Relaxed structures from a DFT study of an O vacancy near the interface of Al2O3 on GaN(0001)

They can include metastable forms and reference structures, such as a clean host or a free molecule. Learned potentials proposed many of the starting structures, and made any amorphous part.

A periodic cell (Al52Ga75H4N75O78, charge +1, net moment 1 μB), relaxed in HSE06:
284
Lattice="11.4785 0 0 -0.4415 11.47 0 -0.3313 -0.3754 23.6772" pbc="T T T"
N 7.86 5.503 0.045
N 0.797 10.098 0.045
N 8.74 2.463 0.125
N 2.524 4.01 0.078
N 10.955 4.791 0.137
N 6.537 0.178 0.243
N 0.335 1.695 0.204
N 4.748 6.272 0.177
N 6.959 8.563 0.161
N 3.901 9.369 0.194
N 1.681 7.069 0.262
N 10.044 7.842 0.296
N 9.156 10.903 0.285
Ga 5.158 1.489 0.682
Ga 2.156 2.202 0.71
Ga 7.352 3.745 0.683
Ga 10.474 3.014 0.785
Ga 4.309 4.474 0.755
Ga 1.226 5.249 0.81
Ga 9.574 6.013 0.808
Ga 6.555 6.758 0.78
Ga 3.478 7.578 0.828
Ga 0.341 8.365 0.841
Ga 5.664 9.835 0.837
Ga 2.544 10.634 0.754
Ga 10.966 11.345 0.809
Ga 8.296 0.736 0.862
Ga 8.683 9.096 0.888
N 5.178 1.448 2.671
N 2.106 2.208 2.68
N 10.494 2.978 2.733
N 7.388 3.735 2.681
N 4.3 4.496 2.717
N 6.524 6.794 2.738
N 2.534 10.629 2.717
N 8.28 0.698 2.787
N 1.223 5.269 2.75
N 9.605 6.023 2.757
N 3.431 7.57 2.764
N 0.347 8.338 2.775
N 8.715 9.099 2.812
N 5.64 9.862 2.771
N 10.947 11.38 2.75
Ga 3.425 0.942 3.35
Ga 5.633 3.221 3.337
Ga 6.499 0.191 3.376
Ga 0.347 1.703 3.366
Ga 8.717 2.49 3.377
Ga 2.542 3.982 3.366
Ga 10.934 4.757 3.389
Ga 7.833 5.505 3.364
Ga 4.756 6.279 3.362
Ga 1.665 7.051 3.397
Ga 10.05 7.811 3.393
Ga 6.948 8.576 3.411
Ga 3.862 9.364 3.38
Ga 0.789 10.118 3.409
Ga 9.171 10.891 3.406
N 6.503 0.184 5.328
N 3.413 0.938 5.312
N 0.336 1.694 5.326
N 8.725 2.472 5.335
N 5.631 3.225 5.3
N 2.529 3.986 5.326
N 10.93 4.753 5.342
N 7.836 5.519 5.317
N 4.746 6.294 5.317
N 1.652 7.048 5.346
N 10.05 7.812 5.345
N 3.855 9.362 5.333
N 6.95 8.594 5.356
N 0.774 10.109 5.354
N 9.169 10.885 5.355
Ga 4.305 4.503 5.925
Ga 11.376 -0.084 5.993
Ga 8.271 0.684 5.969
Ga 5.174 1.45 5.954
Ga 2.093 2.202 5.975
Ga 10.494 2.967 5.974
Ga 7.393 3.741 5.955
Ga 1.211 5.265 5.982
Ga 9.598 6.026 5.964
Ga 6.518 6.798 5.95
Ga 3.419 7.573 5.952
Ga 0.331 8.324 5.99
Ga 8.73 9.093 5.975
Ga 5.62 9.875 5.972
Ga 2.533 10.632 5.981
N 8.266 0.67 7.93
N 5.156 1.452 7.909
N 2.081 2.198 7.943
N 10.498 2.955 7.937
N 7.395 3.74 7.91
N 4.303 4.513 7.871
N 9.591 6.021 7.916
N 6.525 6.816 7.897
N 3.408 7.583 7.904
N 0.33 8.316 7.948
N 8.742 9.088 7.927
N 5.61 9.888 7.93
N 2.518 10.63 7.938
N -0.097 -0.102 7.953
N 1.198 5.266 7.954
Ga 8.72 2.454 8.538
Ga 5.617 3.234 8.506
Ga 2.554 3.988 8.519
Ga 4.749 6.308 8.475
Ga 6.957 8.616 8.517
Ga 6.486 0.21 8.579
Ga 3.409 0.93 8.585
Ga 0.322 1.668 8.605
Ga 10.889 4.75 8.572
Ga 7.827 5.53 8.552
Ga 1.662 7.058 8.572
Ga 10.045 7.788 8.579
Ga 3.843 9.363 8.557
Ga 0.775 10.084 8.61
Ga 9.166 10.875 8.571
N 5.611 3.25 10.445
N 4.756 6.334 10.395
N 8.724 2.456 10.48
N 2.583 3.99 10.475
N 7.797 5.531 10.519
N 10.044 7.752 10.534
N 6.958 8.664 10.453
N 3.825 9.38 10.518
N 9.175 10.875 10.522
N 6.442 0.266 10.551
N 3.377 0.927 10.566
N 0.309 1.624 10.601
N 10.86 4.743 10.552
N 1.682 7.033 10.558
N 0.792 10.022 10.593
Ga 7.379 3.72 11.042
Ga 4.358 4.573 11.037
Ga 1.207 5.222 10.993
Ga 2.078 2.231 11.13
Ga 10.461 2.93 11.133
Ga 6.484 6.86 11.054
Ga 3.47 7.578 11.11
Ga 8.741 9.095 11.092
Ga 5.612 9.92 11.068
Ga 8.258 0.678 11.173
Ga 5.094 1.554 11.205
Ga 0.313 8.226 11.237
Ga 2.519 10.624 11.223
Ga -0.554 11.261 11.25
Ga 9.52 6.017 11.271
H 8.317 0.641 12.715
O 1.097 5.036 12.827
O 6.551 7.333 12.829
O 1.839 2.497 12.948
O 7.318 3.345 12.874
O 4.823 4.822 12.853
O 3.866 7.472 12.917
O 9.009 8.91 12.923
O 5.328 9.96 12.898
O 4.636 2.099 13.024
O -0.345 10.625 13.049
O 10.418 2.985 13.085
O 9.03 6.098 13.146
O 0.178 7.814 13.131
O 2.543 10.895 13.242
Al 5.649 3.414 13.739
Al 8.097 7.605 13.658
Al 0.552 3.577 13.766
Al 5.291 8.311 13.82
Al 8.753 2.893 13.875
Al 4.029 6 13.947
Al 0.834 6.376 13.929
Al 4.203 10.793 13.984
Al 10.481 9.085 14.07
Al 0.972 10.928 14.209
Al 3.04 2.505 14.272
O 8.674 1.322 14.755
O 2.415 6.199 14.754
O 6.955 8.575 14.839
O -0.261 5.239 14.857
Al 9.353 5.725 14.935
O 5.404 0.525 15.048
O 4.144 3.837 14.964
O 4.306 9.387 15.026
O 5.073 6.824 15.086
O 9.617 7.626 15.105
O 0.561 0.682 15.184
O 6.622 2.967 15.23
O 8.951 4.014 15.168
O 0.649 9.464 15.192
O 9.443 10.259 15.2
Al 10.226 0.506 15.333
O 1.481 3.095 15.259
Al 7.03 1.166 15.553
O 7.53 5.939 15.672
Al 7.965 9.612 15.89
Al 6.492 7.309 16.145
Al 7.461 4.216 16.295
Al 2.466 6.54 16.48
O 7.189 11.046 16.473
Al 0.759 2.033 16.581
Al 4.669 0.917 16.668
O 10.443 1.579 16.708
Al 4.34 4.039 16.72
Al -0.103 5.182 16.658
Al 4.106 9.183 16.723
O 0.748 6.711 16.817
O 2.646 8.238 16.834
O 9.749 5.834 16.945
Al 0.925 8.886 16.858
Al 9.57 7.611 17.067
O 7.939 8.286 17.078
O 6.277 1.46 17.23
O 3.878 2.408 17.276
O 5.926 4.537 17.385
O 3.193 5.246 17.417
O 5.34 8.051 17.378
O 10.705 8.917 17.431
O 0.176 3.656 17.465
O 4.027 10.799 17.492
O 8.536 3.819 17.759
Al 7.235 0.299 18.045
Al 9.603 2.46 17.953
O 1.595 1.4 18.073
O 1.52 9.801 18.427
O 8.602 1.137 18.64
Al 9.067 5.348 18.704
Al 3.317 2.334 18.982
O 9.668 7.188 18.99
Al 1.581 -0.038 19.146
Al 5.074 7.684 19.094
Al 10.31 9.373 19.103
Al 5.894 4.641 19.222
O 5.96 10.796 19.251
O -0.598 11.074 19.275
O 10.603 2.236 19.425
Al 0.343 3.516 19.358
O 2.166 3.687 19.369
O 10.731 4.979 19.409
Al 2.923 5.345 19.392
O 4.644 6.015 19.42
O 1.654 6.657 19.44
O 3.751 8.839 19.42
O 8.712 10.134 19.375
Al 4.141 10.665 19.417
O 3.424 0.601 19.584
Al 1.933 8.461 19.644
Al 9.912 0.549 19.683
O 4.824 3.265 19.68
O 7.544 5.191 19.711
Al -0.223 6.683 19.824
Al 7.152 9.676 19.885
O 6.501 8.102 19.959
O 0.092 8.509 20.075
O 1.601 -0.292 21.111
O 6.744 2.103 21.348
O 0.537 3.649 21.297
O 3.043 5.153 21.309
O 3.989 10.629 21.338
O 9.338 0.66 21.398
O 3.402 2.286 21.545
O 5.805 4.782 21.529
O 2.035 8.654 21.462
Al 5.246 2.945 21.569
O 8.973 3.864 21.59
O 10.763 6.319 21.553
O 7.262 9.763 21.647
Al 3.159 0.461 21.691
Al 7.606 5.137 21.662
O 8.018 6.928 21.735
O 4.825 7.649 21.743
O 10.04 9.28 21.756
Al 0.482 9.604 21.778
Al 8.348 2.151 21.923
Al 2.236 3.651 21.863
Al 10.613 4.524 21.939
Al 6.632 8.077 21.909
Al 4.479 5.902 21.997
Al 3.656 9.006 22.021
Al 8.779 10.499 22.143
Al 9.624 7.54 22.15
H 6.243 -0.229 22.902
H -0.021 1.302 22.863
H 1.349 6.719 22.921
N 3.089 0.517 23.658
N 5.258 2.87 23.654

A periodic cell (Al52Ga75H4N75O78), relaxed in HSE06:
284
Lattice="11.4785 0 0 -0.4415 11.47 0 -0.3313 -0.3754 23.6772" pbc="T T T"
N 7.862 5.503 0.049
N 0.796 10.092 0.035
N 8.742 2.457 0.117
N 2.533 4.006 0.096
N 10.954 4.795 0.099
N 6.541 0.175 0.24
N 0.339 1.691 0.196
N 4.75 6.27 0.169
N 6.962 8.556 0.155
N 3.905 9.368 0.19
N 1.685 7.068 0.258
N 10.044 7.839 0.299
N 9.154 10.886 0.295
Ga 5.161 1.488 0.674
Ga 2.161 2.195 0.704
Ga 7.359 3.743 0.67
Ga 2.545 10.631 0.741
Ga 10.478 3.022 0.756
Ga 4.316 4.475 0.755
Ga 1.218 5.246 0.79
Ga 9.582 6.004 0.792
Ga 6.556 6.752 0.771
Ga 3.482 7.575 0.816
Ga 0.343 8.362 0.832
Ga 5.669 9.831 0.826
Ga 10.967 11.341 0.796
Ga 8.302 0.735 0.854
Ga 8.683 9.082 0.889
N 5.184 1.449 2.669
N 2.113 2.207 2.678
N 10.503 2.981 2.716
N 7.396 3.735 2.678
N 4.308 4.498 2.72
N 1.226 5.27 2.739
N 6.529 6.795 2.735
N 2.54 10.63 2.71
N 10.953 11.381 2.742
N 8.287 0.698 2.783
N 9.614 6.021 2.75
N 3.437 7.57 2.757
N 0.354 8.34 2.77
N 8.72 9.097 2.813
N 5.647 9.862 2.765
Ga 3.432 0.943 3.343
Ga 5.64 3.222 3.331
Ga 6.506 0.193 3.367
Ga 0.352 1.706 3.354
Ga 8.728 2.493 3.365
Ga 2.547 3.984 3.355
Ga 10.942 4.756 3.38
Ga 7.841 5.506 3.353
Ga 4.762 6.281 3.356
Ga 1.671 7.05 3.387
Ga 10.058 7.809 3.384
Ga 6.953 8.575 3.404
Ga 3.867 9.365 3.369
Ga 0.795 10.12 3.401
Ga 9.179 10.891 3.396
N 6.513 0.19 5.321
N 3.422 0.944 5.308
N 0.346 1.701 5.317
N 8.739 2.477 5.327
N 5.64 3.23 5.297
N 2.537 3.991 5.319
N 10.941 4.756 5.337
N 7.846 5.524 5.309
N 4.755 6.298 5.313
N 1.661 7.05 5.339
N 10.061 7.816 5.337
N 6.961 8.597 5.349
N 3.862 9.366 5.325
N 0.783 10.116 5.349
N 9.182 10.89 5.348
Ga 7.404 3.746 5.945
Ga 4.312 4.507 5.922
Ga 6.528 6.802 5.942
Ga 3.428 7.576 5.946
Ga 11.388 -0.074 5.988
Ga 8.283 0.689 5.958
Ga 5.183 1.455 5.951
Ga 2.102 2.209 5.971
Ga 10.507 2.972 5.973
Ga 1.222 5.268 5.981
Ga 9.609 6.031 5.956
Ga 0.342 8.329 5.981
Ga 8.742 9.099 5.966
Ga 5.629 9.878 5.959
Ga 2.543 10.638 5.976
N -0.08 -0.082 7.949
N 8.28 0.678 7.916
N 5.168 1.46 7.907
N 2.094 2.21 7.938
N 10.515 2.963 7.938
N 7.409 3.749 7.898
N 4.31 4.52 7.87
N 9.605 6.031 7.907
N 6.536 6.823 7.887
N 3.42 7.587 7.896
N 0.344 8.325 7.938
N 8.759 9.1 7.917
N 5.623 9.892 7.912
N 2.531 10.643 7.933
N 1.214 5.27 7.955
Ga 8.733 2.462 8.529
Ga 5.632 3.246 8.5
Ga 2.567 3.99 8.537
Ga 7.841 5.54 8.542
Ga 4.763 6.313 8.476
Ga 6.972 8.625 8.505
Ga 3.857 9.37 8.544
Ga 6.502 0.209 8.561
Ga 3.415 0.946 8.59
Ga 0.345 1.684 8.622
Ga 10.901 4.762 8.572
Ga 1.673 7.066 8.568
Ga 10.06 7.798 8.573
Ga 0.786 10.096 8.605
Ga 9.185 10.888 8.564
N 5.631 3.265 10.436
N 4.775 6.337 10.396
N 6.98 8.677 10.437
N 6.465 0.256 10.527
N 8.736 2.465 10.466
N 2.598 3.992 10.501
N 10.87 4.764 10.547
N 7.811 5.546 10.501
N 10.062 7.769 10.525
N 3.841 9.383 10.493
N 9.202 10.898 10.512
N 3.388 0.952 10.569
N 0.341 1.655 10.628
N 1.691 7.044 10.55
N 0.801 10.042 10.576
Ga 7.401 3.738 11.034
Ga 1.218 5.234 10.999
Ga 10.466 2.953 11.131
Ga 4.377 4.581 11.059
Ga 6.506 6.876 11.053
Ga 3.482 7.586 11.098
Ga 8.763 9.117 11.078
Ga 5.625 9.915 11.068
Ga 8.275 0.686 11.164
Ga 5.136 1.546 11.156
Ga 2.099 2.25 11.215
Ga 0.331 8.254 11.23
Ga 2.535 10.627 11.209
Ga 9.524 6.04 11.273
Ga -0.529 11.287 11.266
H 8.303 0.645 12.702
O 1.143 5.036 12.829
O 6.575 7.382 12.813
O 7.353 3.397 12.865
O 4.814 4.823 12.884
O 3.854 7.465 12.9
O 9.047 8.969 12.905
O 5.319 9.925 12.888
O 4.754 2.076 12.968
O 1.906 2.49 13.108
O 10.421 3.013 13.051
O 8.992 6.148 13.112
O 0.228 7.896 13.13
O -0.291 10.719 13.066
O 2.57 10.896 13.145
Al 8.124 7.673 13.652
Al 5.696 3.437 13.75
Al 0.543 3.585 13.777
Al 5.296 8.297 13.816
Al 8.767 2.911 13.886
Al 0.842 6.414 13.899
Al 3.997 6.022 13.95
Al 4.188 10.752 13.982
Al 10.527 9.175 14.056
Al 3.333 2.147 14.196
Al 1.042 11.126 14.238
O 8.693 1.325 14.726
O -0.365 5.438 14.732
O 2.401 6.209 14.784
Al 9.336 5.764 14.914
O 6.963 8.591 14.856
O 5.523 0.446 14.966
O 4.17 3.668 14.965
O 5.103 6.814 15.044
O 4.245 9.329 15.008
O 9.598 7.668 15.089
O 0.471 0.819 15.168
O 6.704 2.961 15.207
O 9.03 4.015 15.185
O 0.707 9.647 15.215
O 9.463 10.246 15.2
Al 10.173 0.495 15.362
Al 7.058 1.137 15.549
O 0.837 3.406 15.515
O 7.529 5.91 15.637
Al 8.003 9.585 15.933
Al 6.508 7.286 16.129
Al 7.512 4.198 16.31
Al -0.117 4.802 16.448
Al 4.562 0.867 16.524
O 7.275 11.055 16.513
Al 2.35 6.415 16.551
Al 0.577 1.985 16.663
Al 4.368 3.961 16.711
Al 4.028 9.1 16.704
O 10.332 1.357 16.866
O 9.744 5.758 16.936
O 2.508 8.168 16.857
Al 0.978 9.168 16.884
O 0.741 6.194 17.017
Al 9.645 7.534 17.035
O 7.986 8.228 17.086
O 6.2 1.405 17.164
O 3.861 2.37 17.302
O 5.313 8.009 17.35
O 5.95 4.501 17.366
O 3.282 5.201 17.43
O 10.795 8.85 17.417
O 3.974 10.744 17.434
O -0.192 3.473 17.674
O 8.508 3.762 17.794
Al 7.2 0.333 18.046
O 1.52 1.39 18.1
Al 9.642 2.448 18.061
O 1.563 9.877 18.467
Al 9.094 5.307 18.68
O 8.523 1.158 18.753
Al 3.305 2.33 18.978
O 9.73 7.181 18.978
Al 5.072 7.662 19.074
Al 10.281 9.281 19.096
Al 1.525 -0.01 19.207
Al 5.907 4.63 19.189
O 5.917 10.784 19.219
Al 4.096 10.655 19.35
O -0.63 10.995 19.299
O 2.119 3.667 19.353
Al 2.933 5.303 19.376
O 4.659 6 19.443
O 3.745 8.814 19.387
O 8.687 10.084 19.357
Al 0.287 3.439 19.461
O 1.694 6.641 19.488
O 3.401 0.608 19.596
O 10.57 2.133 19.605
O 10.66 4.917 19.613
Al 1.941 8.446 19.641
Al 9.859 0.466 19.702
O 4.812 3.278 19.683
O 7.547 5.195 19.7
Al -0.179 6.645 19.812
O 6.49 8.094 19.947
Al 7.112 9.681 19.871
O 0.118 8.498 20.068
O 1.58 -0.272 21.131
O 3.056 5.118 21.31
O 3.98 10.617 21.312
O 9.293 0.602 21.427
O 6.726 2.082 21.361
O 0.554 3.606 21.352
O 5.815 4.772 21.547
O 2.042 8.668 21.46
O 3.413 2.28 21.558
Al 5.243 2.947 21.56
O 8.948 3.851 21.604
Al 7.607 5.128 21.643
O 10.817 6.358 21.582
O 7.238 9.748 21.64
Al 3.169 0.455 21.67
O 8.028 6.92 21.73
O 4.824 7.645 21.745
O 10.033 9.265 21.748
Al 0.475 9.597 21.756
Al 8.344 2.127 21.903
Al 2.248 3.636 21.886
Al 10.603 4.541 21.858
Al 6.631 8.061 21.892
Al 4.483 5.892 21.978
Al 3.662 9.007 22.013
Al 9.636 7.531 22.149
Al 8.758 10.462 22.155
H 6.248 -0.227 22.898
H -0.009 1.298 22.855
H 1.34 6.72 22.917
N 3.096 0.513 23.653
N 5.261 2.87 23.663
